Relaxed structures: Pnma YAlO3(100) on P42/nmc HfO2(100)

1 cell of YAlO3(100) on 2 of HfO2(100), with [001] along [001]; the film is strained by −0.3% and −3.1% in the plane and +1.6% along its normal. The learned potential PET-MAD placed the film on the substrate, for up to three pairs of terminations. DFT then relaxed up to 6 Å on each side of the interface, with the rest of the substrate held and the rest of the film rigid, and the same atoms of each slab alone.

The interface (14 Al, 22 Hf, 86 O and 14 Y atoms), relaxed in r2SCAN+rVV10:
136
Lattice="0 5.1523 0 -7.1284 0 0 0 0 51.2" pbc="T T F"
O -5.346 0.911 6.59
O -1.782 0.911 6.59
O -5.348 3.343 6.656
O -1.783 3.343 6.656
Hf -3.565 2.046 6.931
Hf -0.001 2.046 6.931
Hf -5.346 4.676 8.195
Hf -1.782 4.676 8.195
O -7.127 0.693 8.442
O -3.563 0.693 8.442
O -3.565 3.313 8.489
O -0.001 3.313 8.489
O -5.348 4.135 10.255
O -1.784 4.135 10.255
O -5.346 1.568 10.412
O -1.782 1.568 10.412
Hf -7.126 2.522 10.422
Hf -3.562 2.522 10.422
Hf -5.346 0 12.095
Hf -1.782 0 12.095
O -3.564 1.038 12.095
O 0 1.038 12.095
O -3.564 3.615 12.095
O 0 3.615 12.095
O -5.346 1.538 13.877
O -1.782 1.538 13.877
Hf -3.564 2.576 13.877
Hf 0 2.576 13.877
O -5.346 4.114 13.877
O -1.782 4.114 13.877
Hf -5.346 0 15.659
Hf -1.782 0 15.659
O -3.564 1.038 15.659
O 0 1.038 15.659
O -3.564 3.615 15.659
O 0 3.615 15.659
O -5.346 1.538 17.441
O -1.782 1.538 17.441
Hf -3.564 2.576 17.441
Hf 0 2.576 17.441
O -5.346 4.114 17.441
O -1.782 4.114 17.441
Hf -5.346 0 19.223
Hf -1.782 0 19.223
O -3.564 1.038 19.223
O 0 1.038 19.223
O -3.564 3.615 19.223
O 0 3.615 19.223
O -5.346 1.568 20.938
O -1.782 1.56 20.933
Hf -7.122 2.533 20.934
Hf -3.57 2.533 20.933
O -1.782 4.108 21.039
O -5.347 4.156 21.034
O -3.552 0.836 22.779
O -0.013 0.836 22.779
O -7.05 3.465 22.822
O -3.642 3.466 22.82
Hf -1.782 4.847 22.977
Hf -5.346 4.901 23.017
Hf -3.484 2.215 24.389
Hf -0.083 2.213 24.389
O -1.783 1.085 24.549
O -5.347 1.258 24.539
O -1.782 3.595 24.603
O -5.342 3.78 24.87
O -3.407 2.317 26.515
O -0.156 2.317 26.515
Y -5.346 3.35 26.987
O -1.781 0.355 27.36
Al -3.496 0.874 27.629
Al -0.067 0.874 27.629
O -5.346 1.053 27.562
Y -1.782 3.366 27.664
O -6.835 4.386 28.498
O -3.856 4.386 28.498
O -3.267 1.813 29.151
O -0.296 1.813 29.151
Y -5.346 0.705 29.861
O -1.782 3.796 30.019
Al -3.556 3.359 30.159
Al -0.007 3.359 30.158
O -5.346 2.94 30.293
Y -1.782 0.83 30.535
O -6.823 4.878 31.277
O -3.868 4.879 31.276
O -3.252 2.31 31.786
O -0.31 2.31 31.786
Y -5.346 3.413 32.57
O -1.782 0.345 32.763
Al -7.127 0.779 32.884
Al -3.563 0.779 32.884
O -5.345 1.213 33.004
Y -1.78 3.299 33.194
O -6.815 4.408 33.992
O -3.874 4.411 33.991
O -3.251 1.833 34.471
O -0.311 1.835 34.47
Y -5.344 0.721 35.269
O -1.781 3.789 35.459
Al -7.128 3.355 35.58
Al -3.563 3.354 35.58
O -5.345 2.921 35.699
Y -1.782 0.838 35.892
O -6.815 4.874 36.691
O -3.876 4.878 36.688
O -3.252 2.299 37.168
O -0.312 2.301 37.168
Y -5.346 3.413 37.964
O -1.782 0.345 38.157
Al -7.127 0.779 38.278
Al -3.563 0.779 38.278
O -5.345 1.213 38.398
Y -1.78 3.299 38.589
O -6.815 4.408 39.386
O -3.874 4.411 39.385
O -3.247 1.84 39.86
O -0.316 1.839 39.86
Y -5.345 0.729 40.636
O -1.781 3.781 40.894
Al -7.115 3.349 40.994
Al -3.575 3.349 40.993
O -5.345 2.917 41.109
Y -1.781 0.889 41.321
O -6.834 4.896 42.027
O -3.857 4.896 42.027
O -3.276 2.266 42.596
O -0.288 2.267 42.595
Y -5.345 3.354 43.464
Al -7.038 0.634 43.609
Al -3.651 0.633 43.609
O -1.78 0.587 43.739
O -5.344 1.21 43.942
Y -1.782 3.439 43.98
O -6.995 4.251 44.6
O -3.696 4.251 44.603

The strained slab of Pnma YAlO3(100) alone (14 Al, 42 O and 14 Y atoms), relaxed in r2SCAN+rVV10:
70
Lattice="0 5.1523 0 -7.1284 0 0 0 0 32" pbc="T T F"
O -3.434 2.471 6.985
O -0.128 2.471 6.985
O -1.781 0.369 7.631
Y -5.345 3.294 7.589
O -5.345 0.977 7.832
Al -3.472 0.943 7.97
Al -0.09 0.943 7.97
Y -1.781 3.377 8.108
O -6.844 4.46 8.974
O -3.846 4.46 8.974
O -3.273 1.83 9.552
O -0.289 1.83 9.552
Y -5.345 0.685 10.249
O -1.781 3.804 10.468
Al -3.551 3.376 10.587
Al -0.011 3.376 10.587
O -5.345 2.948 10.667
Y -1.781 0.844 10.947
O -6.812 4.887 11.707
O -3.878 4.888 11.706
O -3.256 2.32 12.2
O -0.305 2.319 12.199
Y -5.346 3.426 12.986
O -1.781 0.358 13.179
Al -7.127 0.792 13.3
Al -3.563 0.792 13.3
O -5.345 1.226 13.42
Y -1.78 3.311 13.611
O -6.814 4.421 14.409
O -3.874 4.424 14.408
O -3.25 1.846 14.887
O -0.311 1.848 14.886
Y -5.344 0.733 15.685
O -1.781 3.801 15.876
Al -7.127 3.368 15.996
Al -3.562 3.367 15.996
O -5.344 2.933 16.116
Y -1.782 0.85 16.309
O -6.814 4.887 17.107
O -3.875 4.89 17.105
O -3.251 2.312 17.584
O -0.311 2.314 17.584
Y -5.346 3.426 18.38
O -1.781 0.358 18.573
Al -7.127 0.792 18.695
Al -3.563 0.792 18.694
O -5.345 1.226 18.814
Y -1.78 3.311 19.005
O -6.814 4.421 19.803
O -3.874 4.424 19.802
O -3.246 1.853 20.276
O -0.315 1.852 20.276
Y -5.345 0.742 21.052
O -1.78 3.793 21.31
Al -7.115 3.361 21.41
Al -3.574 3.361 21.409
O -5.344 2.929 21.526
Y -1.781 0.901 21.738
O -6.834 4.909 22.443
O -3.856 4.908 22.444
O -3.275 2.279 23.012
O -0.287 2.28 23.011
Y -5.344 3.367 23.88
Al -7.038 0.646 24.025
Al -3.65 0.646 24.026
O -1.78 0.599 24.155
O -5.344 1.222 24.358
Y -1.781 3.451 24.396
O -6.995 4.263 25.016
O -3.696 4.263 25.02
